Relaxed surfaces of Sr2Nb2NO5 (P4/nbm)

Miller indices refer to the conventional cell with roughly a = 5.7 Å, c = 8.2 Å. A slab's termination, or an adsorbate's site, needn't be the most stable one. Unless it was free, the lattice is the bulk crystal's, which may come from another functional.

A (001) slab with Sr2O4 beyond the crystal's formula (N8Nb16O44Sr18), relaxed in r2SCAN:
86
Lattice="7.9967 0 0 0 7.9967 0 0 0 35.7277" pbc="T T F"
O 1.653 4.157 9.831
O 6.333 4.169 9.832
Sr 4.011 6.205 9.819
O 1.95 7.671 9.816
O 6.056 7.678 9.817
Sr 7.982 2.217 9.918
Sr 7.996 6.08 9.937
O 3.996 4.383 11.613
Nb 2.011 0.088 11.711
Nb 5.987 0.091 11.719
O 0.002 0.352 11.683
O 2.209 2.038 11.692
O 5.789 2.04 11.685
Nb 2.02 4.052 11.71
Nb 5.975 4.054 11.718
O 3.999 7.762 11.769
O 7.995 3.754 11.948
O 1.732 6.013 11.904
O 6.261 6.016 11.908
N 1.969 0.037 13.808
N 6.031 0.045 13.807
Sr 0.001 2.039 13.823
Sr 3.997 2 13.755
N 2.12 3.955 13.834
N 5.874 3.951 13.833
Sr 0 6.016 13.801
Sr 3.997 6.05 13.765
Nb 1.994 0.019 15.74
Nb 6.002 0.021 15.745
Nb 2.015 4.003 15.739
Nb 5.981 4.003 15.742
O 3.999 0.33 15.817
O -0.001 4.311 15.762
O 1.679 2.002 15.907
O 6.318 2.002 15.911
O 2.311 6.006 15.869
O 5.686 6.006 15.86
O 0 7.689 15.897
O 3.998 3.693 16.003
Sr -0.001 5.963 17.842
Sr 4.001 6.027 17.849
O 2.059 0.004 17.866
Sr 0.001 2.034 17.886
Sr 3.996 1.97 17.878
O 1.874 3.994 17.865
O 6.122 4.003 17.862
O 5.938 7.993 17.862
O 3.999 4.303 19.725
O 0 0.308 19.83
O 1.679 5.995 19.816
O 6.318 5.995 19.821
O 2.311 1.991 19.868
O 5.686 1.991 19.859
O 3.998 7.667 19.911
O 0.001 3.686 19.966
Nb 2.016 3.994 19.986
Nb 5.982 3.994 19.989
Nb 1.995 7.976 19.983
Nb 6.003 7.978 19.987
Sr 0 1.98 21.926
N 2.123 4.046 21.895
N 5.877 4.042 21.894
Sr -0.001 5.958 21.905
N 1.965 7.951 21.921
N 6.028 7.959 21.919
Sr 4 1.947 21.963
Sr 4 5.997 21.972
O 1.736 1.981 23.82
O 6.265 1.984 23.823
O 0.002 4.243 23.78
O 3.998 0.235 23.959
Nb 2.022 3.943 24.01
Nb 5.977 3.945 24.017
O 2.208 5.957 24.043
O 5.788 5.959 24.036
O 7.995 7.644 24.044
Nb 2.01 7.906 24.009
Nb 5.986 7.908 24.017
O 4.001 3.613 24.115
Sr 0.001 1.916 25.791
Sr 0.015 5.78 25.81
O 1.94 0.319 25.911
O 6.047 0.326 25.911
Sr 3.986 1.792 25.909
O 1.664 3.827 25.896
O 6.344 3.839 25.897

A (001) slab with Sr4O4 beyond the crystal's formula (N8Nb16O44Sr20), relaxed in r2SCAN:
88
Lattice="7.9967 0 0 0 7.9967 0 0 0 35.7277" pbc="T T F"
O 5.821 0.087 9.718
O 6.083 3.821 9.718
O 1.82 4.084 9.719
O 2.087 7.819 9.719
Sr 4.165 2.027 9.851
Sr 0.028 2.166 9.851
Sr 0.167 6.028 9.851
Sr 4.03 6.165 9.851
O 0.019 0.345 11.615
O 2.345 2.018 11.616
O 4.017 4.344 11.615
O 6.343 6.016 11.615
Nb 2.023 0.039 11.791
Nb 6.037 0.023 11.792
O 5.71 2.016 11.804
O 0.016 3.71 11.805
Nb 2.038 4.021 11.79
Nb 6.021 4.037 11.791
O 1.711 6.014 11.804
O 4.015 7.708 11.804
N 1.945 0.071 13.774
Sr 0.001 2.025 13.815
Sr 4.024 2 13.815
N 2.07 3.944 13.774
N 5.944 4.069 13.774
Sr 0.026 5.997 13.815
Sr 3.999 6.023 13.815
N 6.069 7.943 13.774
Nb 1.996 0.008 15.779
O 4.001 0.285 15.808
O 6.283 2.002 15.808
Nb 2.008 3.995 15.779
Nb 5.995 4.007 15.78
O 0.003 4.284 15.808
O 2.285 6 15.808
Nb 6.006 7.994 15.78
O 1.711 2.002 15.912
O 4.001 3.71 15.912
O 5.709 6 15.912
O 0.003 7.708 15.912
O 5.945 0.052 17.864
Sr 4.013 1.985 17.864
Sr 7.982 2.014 17.864
O 6.05 3.946 17.864
O 1.947 4.05 17.864
Sr 0.014 5.983 17.864
Sr 3.984 6.012 17.864
O 2.051 7.945 17.864
O 7.994 0.288 19.816
O 2.287 1.997 19.816
O 3.996 4.287 19.816
O 6.286 5.995 19.816
Nb 1.99 0.003 19.948
O 5.712 1.997 19.92
O 7.994 3.713 19.92
Nb 2.002 3.99 19.948
Nb 5.989 4.001 19.948
O 1.714 5.995 19.92
O 3.996 7.712 19.92
Nb 6 7.988 19.948
Sr 3.998 1.973 21.913
Sr 7.97 1.999 21.913
Sr 3.972 5.997 21.913
Sr 7.996 5.972 21.913
N 1.928 0.054 21.954
N 2.053 3.928 21.954
N 5.927 4.052 21.954
N 6.051 7.926 21.954
O 3.981 0.288 23.923
O 6.286 1.983 23.923
Nb 1.976 3.96 23.936
Nb 5.959 3.975 23.937
O 7.98 4.287 23.923
O 2.287 5.981 23.924
Nb 1.96 7.974 23.936
Nb 5.974 7.958 23.937
O 1.654 1.981 24.112
O 3.98 3.653 24.112
O 5.652 5.979 24.112
O 7.978 7.652 24.113
Sr 3.967 1.832 25.877
Sr 7.83 1.969 25.877
Sr 7.969 5.83 25.877
Sr 3.831 5.97 25.877
O 5.909 0.178 26.009
O 6.177 3.912 26.009
O 1.914 4.176 26.009
O 2.176 7.91 26.01

A (001) slab with Nb2Sr4O10 beyond the crystal's formula (N4Nb10O30Sr12), relaxed in r2SCAN:
56
Lattice="5.6545 0 0 0 11.3091 0 0 0 27.7483" pbc="T T F"
O 5.217 9.689 7.364
O 2.104 0.226 7.785
Nb 1.26 9.908 7.922
O 2.287 8.365 8.118
Sr 4.084 9.49 9.492
Sr 1.42 1.449 9.725
Sr 1.428 6.799 9.764
O 0.885 10.103 9.795
O 4.479 1.718 9.899
O 1.249 4.195 9.903
O 4.533 6.844 9.885
Sr 4.373 4.251 9.962
O 2.632 8.29 11.498
O 3.02 11.11 11.511
Nb 4.243 1.355 11.719
O 3.005 5.434 11.717
O 2.616 2.576 11.775
Nb 4.242 7.073 11.825
Nb 1.425 4.19 11.931
O 5.481 8.637 11.909
Nb 1.425 9.886 11.944
O 0.162 0.213 11.992
O 5.45 3.001 12.05
O 0.18 5.776 11.998
N 4.047 7.085 13.827
N 1.617 9.916 13.792
Sr 1.356 1.434 13.888
N 1.608 4.224 13.921
Sr 4.257 4.273 13.89
Sr 1.397 7.036 13.859
Sr 4.299 9.875 13.86
N 4.038 1.393 13.956
O 5.474 5.533 15.75
O 0.205 8.308 15.699
Nb 4.23 1.423 15.804
O 0.173 2.672 15.84
Nb 4.229 7.119 15.817
O 5.492 11.096 15.756
Nb 1.412 4.236 15.923
O 2.65 5.875 16.031
O 3.039 8.733 15.973
Nb 1.412 9.954 16.03
O 2.635 0.199 16.237
O 3.022 3.019 16.25
Sr 1.281 7.059 17.787
O 4.405 7.114 17.845
O 1.175 9.591 17.85
O 1.121 4.465 17.863
O 4.77 1.206 17.953
Sr 4.227 4.51 17.984
Sr 4.234 9.86 18.023
Sr 1.571 1.819 18.256
O 3.367 2.944 19.63
Nb 4.395 1.401 19.826
O 3.55 11.083 19.963
O 0.437 1.62 20.385
